Relaxed point defects in MgSc8S16H6 (C2)

Each is one defect in a periodic cell, named by the atoms that it adds and removes. Nearby atoms may have rearranged, and its site needn't be the most stable one. Unless it was free, the lattice is the bulk crystal's, which may come from another functional.

One S vacancy (H12Mg2S31Sc16, charge +2), loosely relaxed in r2SCAN:
61
Lattice="0 10.5568 0 10.8404 0 0.0271 -0.1217 0 -10.8671" pbc="T T T"
Sc 9.354 4.034 -9.662
S 9.479 6.668 -9.682
Sc 3.911 9.291 -9.655
S 4.052 1.39 -9.635
S 1.048 4.205 -9.622
S 3.854 6.746 -9.454
S 9.269 1.469 -9.394
S 6.734 4.002 -9.401
Sc 1.283 6.718 -9.372
S 1.323 9.312 -9.428
S 6.48 9.433 -9.42
Sc 6.705 1.434 -9.339
H 3.272 2.32 -9.056
H 8.664 7.55 -9.077
H 1.804 2.399 -7.282
H 7.41 7.475 -7.199
S 9.189 3.999 -6.986
S 3.846 9.297 -7.018
Sc 3.881 6.671 -6.898
S 1.4 6.835 -6.871
Sc 9.252 1.379 -6.82
S 6.741 1.475 -6.842
Sc 6.547 3.984 -6.787
Sc 1.192 9.331 -6.822
S 1.077 1.436 -6.681
S 4.052 4.208 -6.603
S 6.551 6.649 -6.576
H 4.835 10.106 -6.594
S 9.535 9.484 -6.486
H 9.906 4.868 -6.251
H 4.807 0.952 -4.789
H 0.909 4.811 -4.795
S 9.546 1.306 -4.153
S 6.656 3.994 -4.196
S 4.342 6.775 -4.209
S 1.423 9.438 -4.227
Sc 1.333 1.35 -4.083
Sc 4.154 4.161 -4.084
S 3.938 1.562 -3.978
Sc 6.936 6.361 -3.985
S 9.359 6.807 -3.992
Sc 9.857 9.244 -4.002
S 1.506 3.997 -3.912
H 9.274 2.245 -3.215
H 3.758 7.502 -3.246
H 1.858 7.534 -1.998
H 7.554 2.276 -1.588
S 1.454 1.5 -1.515
S 3.925 4.027 -1.478
Sc 9.395 6.687 -1.476
S 6.816 6.808 -1.475
S 9.335 9.318 -1.474
Sc 4.023 1.462 -1.353
S 9.58 4.155 -1.301
S 4.324 9.516 -1.285
S 6.656 1.349 -1.187
Sc 1.286 4.071 -1.233
S 1.186 6.692 -1.191
Sc 6.808 9.314 -0.937
Mg 10.836 0.088 -0.007
Mg 5.419 5.331 -0.02

One Sc vacancy (H12Mg2S32Sc15, charge -3), loosely relaxed in r2SCAN:
61
Lattice="0 10.5568 0 10.8404 0 0.0271 -0.1217 0 -10.8671" pbc="T T T"
Mg -0.109 0.034 -10.856
S 4.133 1.441 -9.666
Sc 4.059 9.356 -9.657
S 6.553 9.577 -9.683
Sc 9.457 4.118 -9.571
S 9.604 6.737 -9.621
S 1.164 4.203 -9.496
Sc 6.787 1.514 -9.402
S 9.364 1.533 -9.403
S 6.832 4.068 -9.378
S 3.952 6.787 -9.403
S 1.413 9.35 -9.381
Sc 1.401 6.743 -9.313
H 3.397 2.308 -8.947
H 8.998 7.529 -8.712
H 6.629 6.876 -8.081
H 1.641 2.425 -7.401
S 3.867 9.298 -6.986
S 6.808 1.495 -6.926
S 9.227 3.991 -6.912
Sc 9.283 1.315 -6.817
Sc 3.99 6.607 -6.752
S 1.444 6.847 -6.847
S 6.59 6.679 -6.747
Sc 1.2 9.344 -6.744
S 9.541 9.42 -6.691
S 1.107 1.466 -6.622
Sc 6.553 4.048 -6.637
S 4.038 4.129 -6.636
H 4.722 10.055 -6.276
H 9.956 4.797 -6.118
H 6.744 0.121 -4.184
S 9.518 1.414 -4.194
S 6.631 4.057 -4.198
S 4.006 6.756 -4.164
H 2.678 6.886 -4.17
S 1.164 9.621 -4.233
Sc 4.221 4.137 -4.068
H 0.489 5.08 -4.061
Sc 9.481 9.174 -4.103
Sc 1.339 1.506 -3.956
S 3.808 1.606 -3.959
S 6.858 9.358 -3.976
H 8.611 2.365 -3.87
S 9.668 6.77 -3.942
S 1.444 4.123 -3.8
H 7.074 2.375 -2.096
H 2.197 7.458 -1.742
Sc 3.989 1.455 -1.493
Sc 9.378 6.759 -1.539
S 9.386 9.339 -1.457
S 1.412 1.529 -1.37
S 3.989 4.049 -1.393
S 6.892 6.817 -1.377
Sc 6.744 9.274 -1.357
S 4.172 9.5 -1.266
S 6.631 1.434 -1.236
S 9.707 4.25 -1.165
Sc 1.394 4.096 -1.138
S 1.268 6.719 -1.099
Mg 5.519 5.391 -0.012

One Sc vacancy (H12Mg2S32Sc15, charge -2, atomic moments summing to 0.6 μB), loosely relaxed in r2SCAN:
61
Lattice="0 10.5568 0 10.8404 0 0.0271 -0.1217 0 -10.8671" pbc="T T T"
Mg -0.105 0.035 -10.856
S 4.126 1.439 -9.674
S 6.549 9.565 -9.664
Sc 9.46 4.105 -9.582
S 9.596 6.728 -9.607
Sc 4.048 9.355 -9.65
S 1.162 4.2 -9.51
Sc 6.777 1.501 -9.396
S 9.354 1.527 -9.407
S 6.828 4.069 -9.397
S 3.95 6.791 -9.399
S 1.403 9.336 -9.376
Sc 1.399 6.734 -9.324
H 3.389 2.319 -8.966
H 8.975 7.53 -8.712
H 6.665 6.907 -8.056
H 1.675 2.394 -7.372
S 3.852 9.305 -6.978
S 6.801 1.528 -6.902
S 9.234 3.992 -6.929
Sc 9.283 1.323 -6.833
Sc 3.998 6.628 -6.752
S 1.441 6.828 -6.848
Sc 6.563 4.078 -6.727
S 6.606 6.701 -6.73
Sc 1.189 9.318 -6.747
S 9.522 9.43 -6.667
S 1.101 1.436 -6.614
S 4.058 4.141 -6.629
H 9.961 4.816 -6.152
H 4.695 10.06 -6.246
H 6.706 0.125 -4.182
S 9.547 1.417 -4.197
S 6.697 4.115 -4.22
H 0.525 4.971 -4.166
S 4.065 6.776 -4.158
S 1.143 9.545 -4.204
Sc 4.212 4.166 -4.074
H 2.716 6.883 -4.131
Sc 9.438 9.257 -4.101
Sc 1.374 1.451 -3.963
S 3.859 1.623 -3.974
S 9.499 6.752 -3.963
S 6.833 9.356 -3.966
H 8.659 2.367 -3.801
S 1.483 4.077 -3.814
H 7.138 2.382 -2.036
H 2.176 7.488 -1.739
Sc 3.995 1.454 -1.488
Sc 9.342 6.768 -1.464
S 9.378 9.342 -1.458
S 1.418 1.521 -1.387
S 3.989 4.055 -1.415
S 6.884 6.815 -1.396
Sc 6.731 9.284 -1.341
S 4.173 9.504 -1.265
S 6.636 1.431 -1.218
S 9.7 4.262 -1.182
Sc 1.394 4.089 -1.139
S 1.248 6.716 -1.137
Mg 5.5 5.398 -0.016

One interstitial S atom (H12Mg2S33Sc16, charge -2), loosely relaxed in r2SCAN:
63
Lattice="0 10.5568 0 10.8404 0 0.0271 -0.1217 0 -10.8671" pbc="T T T"
Mg 5.258 5.315 -10.813
S 3.892 1.325 -9.93
S 9.441 6.68 -9.66
Sc 9.265 4.012 -9.622
S 0.967 4.23 -9.587
Sc 3.87 9.284 -9.645
S 6.42 9.506 -9.565
S 9.208 1.476 -9.527
S 1.272 9.31 -9.482
S 3.82 6.746 -9.417
H 2.913 2.008 -9.305
S 6.669 4.027 -9.286
Sc 1.254 6.744 -9.332
Sc 6.527 1.456 -9.133
H 8.653 7.613 -9.085
H 3.442 2.164 -7.286
S 4.785 1.98 -7.114
Sc 9.72 1.339 -7
H 7.567 7.448 -6.991
S 3.848 9.417 -7.035
H 4.668 0.617 -6.852
S 9.247 3.995 -6.942
S 1.357 6.852 -6.866
Sc 3.856 6.988 -6.829
Sc 1.278 9.405 -6.79
S 1.331 1.423 -6.726
S 7.32 1.478 -6.717
H 10.132 4.982 -6.673
S 9.582 9.397 -6.706
Sc 6.507 3.908 -6.593
S 6.558 6.636 -6.609
S 4.059 4.622 -6.358
H 6.047 9.92 -4.675
H 0.655 4.976 -4.457
S 9.659 1.361 -4.284
Sc 1.405 1.386 -4.208
Sc 9.588 9.27 -4.185
S 1.229 9.455 -4.206
S 6.625 4.112 -4.051
S 4.165 6.845 -4.092
S 3.894 1.661 -4.024
Sc 6.818 6.597 -3.994
S 9.322 6.758 -3.979
Sc 4.1 4.183 -3.907
S 6.92 9.274 -3.879
H 8.822 2.287 -3.775
S 1.43 4.059 -3.845
H 4 7.785 -3.116
H 1.834 7.454 -2.02
H 7.268 2.23 -1.86
Sc 3.89 1.382 -1.606
S 1.338 1.485 -1.533
Sc 9.351 6.71 -1.48
S 9.301 9.293 -1.503
S 3.85 4.022 -1.351
S 6.786 6.77 -1.39
S 9.518 4.186 -1.255
S 4.171 9.411 -1.342
Sc 1.208 4.022 -1.203
S 1.146 6.662 -1.176
Sc 6.692 9.361 -1.183
S 6.528 1.42 -1.081
Mg 10.774 0.065 -0.067

One interstitial S atom (H12Mg2S33Sc16, charge -1, atomic moments summing to 0.7 μB), loosely relaxed in r2SCAN:
63
Lattice="0 10.5568 0 10.8404 0 0.0271 -0.1217 0 -10.8671" pbc="T T T"
Mg 5.254 5.324 -10.83
S 3.799 1.329 -9.899
S 9.445 6.674 -9.668
Sc 3.817 9.267 -9.673
Sc 9.287 4.023 -9.642
S 0.984 4.191 -9.606
S 9.193 1.484 -9.467
S 1.237 9.278 -9.466
S 6.363 9.549 -9.541
H 2.829 2.089 -9.357
S 3.81 6.737 -9.419
S 6.674 4.043 -9.299
Sc 1.244 6.706 -9.341
Sc 6.527 1.485 -9.192
H 8.695 7.591 -9.037
S 4.76 1.799 -7.212
H 3.384 1.977 -7.143
H 4.602 0.371 -6.97
S 9.283 4.058 -6.955
H 7.544 7.527 -7.024
S 3.803 9.355 -7.03
Sc 9.721 1.422 -6.94
S 1.349 6.813 -6.86
Sc 3.852 6.912 -6.828
Sc 1.233 9.361 -6.782
S 1.359 1.409 -6.741
S 7.235 1.562 -6.664
H 10.172 5.032 -6.661
S 9.545 9.49 -6.672
Sc 6.586 4.028 -6.635
S 6.567 6.698 -6.605
S 4.105 4.511 -6.419
H 6.013 9.952 -4.618
H 0.689 4.95 -4.493
S 9.676 1.414 -4.271
Sc 1.433 1.37 -4.188
S 1.22 9.444 -4.205
S 3.932 1.625 -4.052
S 6.657 4.148 -4.086
S 4.177 6.811 -4.124
Sc 9.577 9.302 -4.139
Sc 6.834 6.631 -3.978
S 9.331 6.794 -3.976
S 1.465 4.043 -3.869
Sc 4.137 4.156 -3.935
S 6.907 9.301 -3.851
H 8.956 2.397 -3.703
H 3.935 7.76 -3.191
H 1.854 7.465 -1.999
H 7.282 2.286 -1.793
Sc 3.918 1.393 -1.607
S 1.357 1.473 -1.534
Sc 9.364 6.725 -1.48
S 9.296 9.311 -1.476
S 3.874 4.008 -1.378
S 6.794 6.779 -1.384
S 9.531 4.189 -1.269
S 4.168 9.422 -1.347
Sc 1.224 4.019 -1.229
S 1.156 6.656 -1.179
Sc 6.69 9.358 -1.164
S 6.541 1.432 -1.06
Mg 10.769 0.078 -0.04

One interstitial Mg atom (H12Mg3S32Sc16, charge +2), loosely relaxed in r2SCAN:
63
Lattice="0 10.5568 0 10.8404 0 0.0271 -0.1217 0 -10.8671" pbc="T T T"
Mg 5.293 5.364 -10.826
S 4.116 1.472 -9.663
Sc 9.399 4.128 -9.657
S 9.522 6.762 -9.689
S 1.082 4.263 -9.603
Sc 3.954 9.425 -9.619
S 6.574 9.474 -9.451
Sc 6.761 1.515 -9.422
S 9.319 1.564 -9.414
Sc 1.326 6.77 -9.408
S 3.908 6.863 -9.384
S 1.368 9.367 -9.409
S 6.765 4.068 -9.33
H 8.766 7.722 -9.126
H 3.552 2.356 -8.817
H 1.602 2.288 -7.581
H 7.535 6.528 -7.581
S 9.159 4.057 -6.964
S 6.784 1.422 -6.869
Sc 3.783 6.565 -6.861
S 1.324 6.794 -6.892
S 3.991 9.311 -6.887
Sc 9.342 1.429 -6.848
Sc 1.119 9.278 -6.839
Mg 6.798 9.418 -6.85
S 1.142 1.387 -6.692
Sc 6.508 3.97 -6.695
S 6.572 6.797 -6.67
S 9.392 9.466 -6.661
S 4.03 4.122 -6.625
H 9.84 4.814 -6.084
H 3.956 10.26 -5.925
H 0.89 4.894 -4.73
S 4.269 6.675 -4.292
S 1.195 9.517 -4.311
S 9.626 1.47 -4.224
S 6.664 4.124 -4.186
Sc 4.149 3.995 -4.06
S 6.84 9.308 -4.1
Sc 1.448 1.425 -4.034
S 3.961 1.484 -3.979
S 9.329 6.884 -4.007
Sc 9.557 9.384 -4.031
H 5.871 10.247 -3.972
S 1.517 4.054 -3.894
Sc 6.877 6.571 -3.934
H 3.657 7.683 -3.651
H 8.874 2.401 -3.604
H 1.976 7.562 -1.971
H 7.603 2.255 -1.659
S 1.435 1.545 -1.472
Sc 3.99 1.524 -1.467
S 3.952 4.079 -1.456
Sc 9.445 6.747 -1.498
S 6.859 6.79 -1.398
S 9.381 9.361 -1.444
S 9.617 4.235 -1.275
S 6.67 1.388 -1.203
Sc 1.315 4.109 -1.223
S 1.238 6.735 -1.206
S 4.312 9.559 -1.205
Sc 6.828 9.321 -1.118
Mg 0.025 0.132 -0.019

One interstitial Sc atom (H12Mg2S32Sc17, charge +3), loosely relaxed in r2SCAN:
63
Lattice="0 10.5568 0 10.8404 0 0.0271 -0.1217 0 -10.8671" pbc="T T T"
Mg 5.298 5.367 -10.832
S 4.129 1.471 -9.667
Sc 9.437 4.142 -9.679
S 9.544 6.767 -9.721
S 1.111 4.247 -9.611
Sc 3.92 9.427 -9.62
Sc 6.771 1.56 -9.472
S 9.324 1.573 -9.427
Sc 1.342 6.749 -9.431
S 3.923 6.871 -9.381
S 1.361 9.364 -9.416
S 6.592 9.473 -9.419
S 6.787 4.082 -9.327
H 8.825 7.718 -9.098
H 3.584 2.351 -8.814
H 1.526 2.245 -7.683
H 7.549 6.536 -7.593
S 9.153 4.08 -6.974
S 6.784 1.425 -6.88
Sc 9.386 1.479 -6.868
Sc 3.762 6.555 -6.863
S 1.312 6.801 -6.905
Sc 1.064 9.264 -6.87
S 4.072 9.313 -6.877
Sc 6.791 9.483 -6.883
S 1.16 1.361 -6.726
Sc 6.506 4.003 -6.703
S 6.576 6.802 -6.677
S 9.324 9.469 -6.706
S 4.042 4.117 -6.635
H 9.83 4.738 -6.013
H 3.883 10.258 -5.921
H 0.937 4.923 -4.759
S 1.155 9.546 -4.365
S 9.611 1.49 -4.251
S 4.278 6.656 -4.299
S 6.687 4.108 -4.207
S 6.811 9.318 -4.159
Sc 4.163 3.982 -4.063
Sc 1.442 1.454 -4.048
S 3.957 1.467 -3.988
S 9.326 6.909 -4.034
Sc 9.531 9.405 -4.022
H 5.839 10.261 -3.965
S 1.534 4.065 -3.911
Sc 6.883 6.552 -3.932
H 8.789 2.418 -3.728
H 3.682 7.652 -3.614
H 2.028 7.564 -1.961
H 7.668 2.197 -1.639
S 1.442 1.547 -1.494
Sc 3.989 1.524 -1.474
S 3.975 4.071 -1.467
Sc 9.468 6.751 -1.524
S 9.372 9.371 -1.458
S 6.873 6.792 -1.405
S 9.641 4.246 -1.287
S 6.687 1.362 -1.222
Sc 1.339 4.116 -1.238
S 1.257 6.741 -1.224
S 4.335 9.555 -1.195
Sc 6.835 9.305 -1.104
Mg 0.032 0.144 -0.042

One interstitial Sc atom (H12Mg2S32Sc17, charge +2, atomic moments summing to 0.6 μB), loosely relaxed in r2SCAN:
63
Lattice="0 10.5568 0 10.8404 0 0.0271 -0.1217 0 -10.8671" pbc="T T T"
Mg 5.294 5.369 -10.844
S 4.134 1.473 -9.673
S 9.533 6.757 -9.701
Sc 9.422 4.12 -9.644
S 1.111 4.251 -9.606
Sc 3.932 9.432 -9.621
Sc 6.778 1.558 -9.438
S 9.327 1.556 -9.448
Sc 1.332 6.756 -9.413
S 3.918 6.869 -9.391
S 1.367 9.369 -9.416
S 6.595 9.474 -9.447
S 6.778 4.096 -9.342
H 8.818 7.691 -9.051
H 3.525 2.343 -8.848
H 1.651 2.276 -7.601
H 7.551 6.465 -7.56
S 9.171 4.061 -6.964
S 6.733 1.426 -6.862
Sc 9.338 1.46 -6.875
Sc 3.782 6.562 -6.868
S 1.328 6.818 -6.897
Sc 1.063 9.305 -6.856
S 4.085 9.317 -6.891
Sc 6.826 9.489 -6.892
S 1.125 1.396 -6.723
Sc 6.539 3.971 -6.723
S 6.582 6.812 -6.677
S 9.355 9.43 -6.7
S 4.048 4.126 -6.642
H 9.899 4.825 -6.128
H 3.89 10.279 -5.959
H 0.902 4.901 -4.739
S 9.61 1.472 -4.253
S 4.273 6.661 -4.298
S 1.182 9.518 -4.337
S 6.684 4.112 -4.202
Sc 1.433 1.435 -4.065
Sc 4.164 3.983 -4.083
S 6.825 9.324 -4.135
S 3.956 1.469 -3.997
S 9.325 6.896 -4.021
Sc 9.55 9.399 -4.038
H 5.861 10.277 -4.005
S 1.529 4.056 -3.905
Sc 6.88 6.553 -3.95
H 8.825 2.388 -3.655
H 3.672 7.648 -3.612
H 1.997 7.576 -1.945
H 7.616 2.226 -1.7
S 1.438 1.542 -1.496
Sc 3.989 1.516 -1.48
S 3.965 4.069 -1.475
Sc 9.446 6.753 -1.51
S 9.374 9.368 -1.462
S 6.858 6.806 -1.415
S 9.631 4.248 -1.269
S 6.679 1.392 -1.203
Sc 1.326 4.109 -1.231
S 1.24 6.739 -1.212
S 4.318 9.546 -1.21
Sc 6.828 9.333 -1.125
Mg 0.031 0.137 -0.041

One interstitial H atom (H13Mg2S32Sc16, charge +1), loosely relaxed in r2SCAN:
63
Lattice="0 10.5568 0 10.8404 0 0.0271 -0.1217 0 -10.8671" pbc="T T T"
Mg 5.315 5.388 -10.852
S 4.09 1.459 -9.669
S 9.559 6.687 -9.657
Sc 9.471 4.073 -9.628
S 1.162 4.159 -9.6
Sc 3.834 9.388 -9.579
S 6.509 9.544 -9.58
S 9.286 1.499 -9.448
Sc 6.732 1.635 -9.392
S 6.822 4.132 -9.379
Sc 1.347 6.668 -9.385
S 3.914 6.842 -9.412
S 1.309 9.294 -9.44
H 3.542 2.357 -8.832
H 9.043 7.487 -8.715
H 7.401 9.168 -8.649
H 1.591 2.26 -7.587
S 9.277 3.987 -6.973
H 7.53 7.574 -6.974
S 3.775 9.325 -6.958
Sc 9.277 1.325 -6.871
S 6.789 1.537 -6.91
S 1.383 6.776 -6.888
Sc 3.875 6.677 -6.838
Sc 1.109 9.271 -6.823
S 1.09 1.373 -6.703
Sc 6.64 4.048 -6.72
S 9.423 9.384 -6.705
S 4.141 4.228 -6.644
S 6.574 6.693 -6.605
H 10.111 4.797 -6.296
H 4.422 10.265 -6.237
H 0.755 4.92 -4.563
H 6.062 10.208 -4.426
S 1.188 9.498 -4.293
S 9.602 1.398 -4.247
S 6.681 4.129 -4.17
S 4.197 6.684 -4.219
Sc 1.437 1.403 -4.053
Sc 4.172 4.024 -4.102
Sc 9.544 9.302 -4.125
S 3.937 1.521 -3.998
Sc 6.847 6.589 -3.982
S 9.337 6.806 -3.986
S 1.515 4.03 -3.901
S 6.897 9.28 -3.912
H 8.751 2.298 -3.722
H 3.532 7.579 -3.472
H 1.992 7.578 -1.86
H 7.526 2.348 -1.725
S 1.449 1.515 -1.482
Sc 4.012 1.542 -1.496
S 3.973 4.091 -1.469
Sc 9.427 6.747 -1.495
S 9.411 9.337 -1.479
S 6.861 6.823 -1.41
Sc 6.86 9.367 -1.318
S 6.669 1.448 -1.207
Sc 1.35 4.074 -1.235
S 9.659 4.244 -1.245
S 1.222 6.7 -1.195
S 4.346 9.597 -1.153
Mg 0.02 0.115 -0.048

One interstitial H atom (H13Mg2S32Sc16, charge -1), loosely relaxed in r2SCAN:
63
Lattice="0 10.5568 0 10.8404 0 0.0271 -0.1217 0 -10.8671" pbc="T T T"
Mg 10.586 0.026 -10.737
S 4.041 1.402 -9.673
Sc 3.883 9.312 -9.717
S 1.116 4.159 -9.571
Sc 9.413 4.2 -9.643
S 9.459 6.669 -9.634
S 6.39 9.591 -9.638
S 3.813 6.762 -9.466
H 9.321 9.017 -9.55
Sc 6.716 1.539 -9.371
S 6.731 4.081 -9.374
Sc 1.147 6.703 -9.388
S 1.328 9.319 -9.388
S 9.275 1.612 -9.35
H 3.116 2.309 -9.301
H 9.162 9.683 -9.214
H 7.443 7.164 -7.544
H 1.943 2.31 -7.169
S 3.801 9.273 -7.03
S 6.759 1.512 -6.868
S 9.182 4.067 -6.932
Sc 3.839 6.625 -6.921
S 1.366 6.807 -6.867
Sc 9.259 1.447 -6.786
Sc 1.162 9.307 -6.755
Sc 6.523 4.022 -6.743
S 6.539 6.672 -6.658
S 1.102 1.413 -6.613
S 4.027 4.164 -6.608
S 9.517 9.552 -6.522
H 4.66 10.125 -6.441
H 9.794 4.931 -6.106
H 6.209 10.042 -4.666
H 0.633 4.845 -4.424
S 4.249 6.67 -4.275
S 6.637 4.115 -4.191
S 1.274 9.388 -4.192
S 9.592 1.389 -4.135
Sc 4.132 4.004 -4.056
Sc 1.402 1.293 -3.977
S 3.899 1.505 -3.979
Sc 6.92 6.578 -4.004
Sc 9.615 9.243 -4.007
S 9.395 6.746 -3.918
S 6.942 9.238 -3.877
S 1.476 3.966 -3.847
H 3.699 7.656 -3.543
H 9.224 2.33 -3.244
H 7.144 2.24 -2.11
H 1.982 7.502 -1.896
Sc 3.951 1.386 -1.479
S 1.375 1.43 -1.393
S 3.93 3.991 -1.444
S 6.805 6.757 -1.442
S 9.32 9.304 -1.443
S 9.618 4.152 -1.276
Sc 9.4 6.693 -1.324
S 4.143 9.412 -1.348
S 6.604 1.407 -1.198
Sc 1.308 4.003 -1.187
S 1.207 6.653 -1.189
Sc 6.686 9.327 -1.231
Mg 5.381 5.343 0.005

S in place of one Mg atom (H12MgS33Sc16, charge +2), loosely relaxed in r2SCAN:
62
Lattice="0 10.5568 0 10.8404 0 0.0271 -0.1217 0 -10.8671" pbc="T T T"
Mg 5.304 5.357 -10.808
S 10.533 10.448 -10.648
S 3.993 1.43 -9.697
Sc 9.434 3.933 -9.72
S 1.118 4.07 -9.633
S 9.472 6.516 -9.596
Sc 3.987 9.377 -9.636
S 6.437 9.427 -9.488
S 9.262 1.201 -9.391
S 6.825 3.962 -9.435
S 3.79 6.832 -9.426
S 0.927 9.283 -9.432
Sc 6.58 1.403 -9.343
Sc 1.251 6.521 -9.349
H 3.503 2.321 -8.811
H 8.697 7.211 -8.755
H 1.505 2.21 -7.692
H 7.148 7.784 -7.258
S 9.3 3.893 -7.067
S 3.64 9.334 -7.035
S 6.819 1.564 -6.88
S 1.335 6.793 -6.879
Sc 6.639 4.089 -6.8
Sc 3.863 6.674 -6.839
Sc 9.277 1.296 -6.712
S 1.073 1.372 -6.73
S 4.145 4.231 -6.679
Sc 1.043 9.279 -6.67
H 10.291 4.657 -6.57
S 6.534 6.766 -6.623
S 9.384 9.377 -6.565
H 4.254 10.321 -6.349
H 0.984 5.037 -4.762
S 6.761 4.239 -4.253
S 4.239 6.74 -4.217
S 1.185 9.584 -4.215
H 6.156 10.329 -4.216
Sc 1.538 1.525 -4.106
S 9.629 1.477 -4.14
S 4.039 1.554 -4.073
Sc 4.251 4.069 -4.122
Sc 9.549 9.418 -4.099
S 1.588 4.137 -3.966
Sc 6.875 6.694 -3.97
H 8.718 2.417 -3.807
S 9.367 6.964 -3.804
S 6.964 9.368 -3.717
H 3.507 7.507 -3.39
H 7.565 2.181 -1.715
H 1.867 7.683 -1.704
S 1.523 1.628 -1.628
Sc 4.004 1.553 -1.573
S 4.014 4.108 -1.496
Sc 9.379 6.591 -1.364
S 6.839 6.803 -1.372
Sc 1.408 4.075 -1.315
S 9.657 4.138 -1.313
S 4.153 9.545 -1.234
S 6.65 1.386 -1.132
S 1.169 6.694 -1.119
Sc 6.614 9.33 -1.112
S 9.434 9.327 -1.029

S in place of one Mg atom (H12MgS33Sc16, charge -2), loosely relaxed in r2SCAN:
62
Lattice="0 10.5568 0 10.8404 0 0.0271 -0.1217 0 -10.8671" pbc="T T T"
Mg 5.365 5.368 -10.831
S 4.029 1.425 -9.655
Sc 9.45 4.057 -9.607
Sc 3.894 9.342 -9.606
S 6.433 9.577 -9.622
S 9.235 1.575 -9.462
S 1.178 4.113 -9.529
S 9.561 6.666 -9.501
Sc 6.752 1.543 -9.373
S 6.788 4.103 -9.318
Sc 1.378 6.645 -9.301
S 3.967 6.758 -9.342
S 1.428 9.19 -9.3
H 3.095 2.317 -9.247
H 9.297 7.605 -8.56
H 1.547 2.275 -7.66
H 7.347 7.496 -7.272
Sc 9.294 1.334 -6.99
S 6.78 1.507 -6.864
S 9.263 3.999 -6.944
S 3.844 9.296 -6.932
Sc 3.936 6.642 -6.776
S 1.447 6.754 -6.769
Sc 1.182 9.281 -6.815
S 9.475 9.393 -6.787
S 1.124 1.396 -6.726
Sc 6.625 4.002 -6.698
S 4.136 4.195 -6.542
S 6.604 6.668 -6.516
H 4.57 10.236 -6.297
H 9.99 4.742 -6.092
H 5.931 9.746 -4.764
H 1.121 5.078 -4.745
S 9.606 1.465 -4.39
Sc 9.538 9.329 -4.28
S 1.174 9.573 -4.277
S 6.735 4.146 -4.129
S 4.309 6.672 -4.137
Sc 1.426 1.491 -4.044
S 3.941 1.519 -3.98
Sc 4.208 4.006 -3.993
S 1.546 4.119 -3.89
S 9.461 6.876 -3.854
S 6.852 9.283 -3.902
H 8.717 2.29 -3.798
Sc 7.01 6.62 -3.849
H 3.631 7.536 -3.354
H 7.114 2.169 -2.097
S 8.934 9.774 -1.835
S 1.336 1.64 -1.563
Sc 3.811 1.458 -1.465
S 3.973 4.065 -1.398
H 2.265 7.653 -1.386
S 6.904 6.863 -1.316
Sc 9.589 7.209 -1.251
S 3.992 9.451 -1.272
S 6.434 1.479 -1.166
Sc 1.333 4.107 -1.188
S 9.697 4.529 -1.161
Sc 6.486 9.386 -1.213
S 1.344 6.693 -1.118
S 10.395 9.404 -0.447

S in place of one Mg atom (H12MgS33Sc16, charge +1, atomic moments summing to 0.7 μB), loosely relaxed in r2SCAN:
62
Lattice="0 10.5568 0 10.8404 0 0.0271 -0.1217 0 -10.8671" pbc="T T T"
Mg 5.294 5.372 -10.828
S 4.005 1.402 -9.732
Sc 4.015 9.352 -9.681
Sc 9.35 3.94 -9.6
S 1.092 4.014 -9.589
S 9.504 6.553 -9.639
S 1.1 9.12 -9.582
S 6.466 9.47 -9.49
S 6.733 4.057 -9.355
Sc 1.289 6.457 -9.362
S 3.826 6.807 -9.414
Sc 6.641 1.49 -9.253
S 9.143 1.48 -9.277
H 3.242 2.252 -9.029
H 8.841 7.429 -8.867
H 1.472 2.285 -7.684
H 7.139 7.733 -7.316
S 3.647 9.362 -7.077
S 9.203 4.021 -6.947
S 1.326 6.836 -6.905
S 1.019 1.411 -6.758
Sc 9.173 1.385 -6.773
S 6.682 1.577 -6.761
Sc 3.845 6.705 -6.819
Sc 1.035 9.329 -6.768
Sc 6.557 4.093 -6.737
S 4.06 4.27 -6.607
S 6.5 6.782 -6.604
S 9.386 9.428 -6.604
H 4.311 10.354 -6.45
H 9.987 4.861 -6.25
H 0.938 4.978 -4.714
S 1.242 9.528 -4.302
S 9.68 1.438 -4.164
S 6.691 4.274 -4.19
S 4.197 6.774 -4.187
H 6.254 10.37 -4.237
Sc 1.55 1.469 -4.138
S 4.05 1.564 -4.071
Sc 4.195 4.085 -4.068
Sc 9.605 9.37 -4.14
Sc 6.851 6.72 -3.969
S 1.541 4.081 -3.918
S 9.355 6.898 -3.879
S 7.019 9.388 -3.71
H 8.916 2.34 -3.521
H 3.539 7.67 -3.429
H 1.981 7.492 -1.754
H 7.546 2.227 -1.703
S 1.54 1.542 -1.646
Sc 4.032 1.507 -1.571
S 3.981 4.07 -1.455
Sc 9.404 6.528 -1.423
S 6.866 6.816 -1.373
Sc 1.36 3.979 -1.254
S 4.228 9.492 -1.289
S 9.63 4.086 -1.248
S 9.587 9.181 -1.193
S 6.67 1.409 -1.083
S 1.2 6.582 -1.147
Sc 6.692 9.356 -1.096
S 0.043 10.197 -0.009
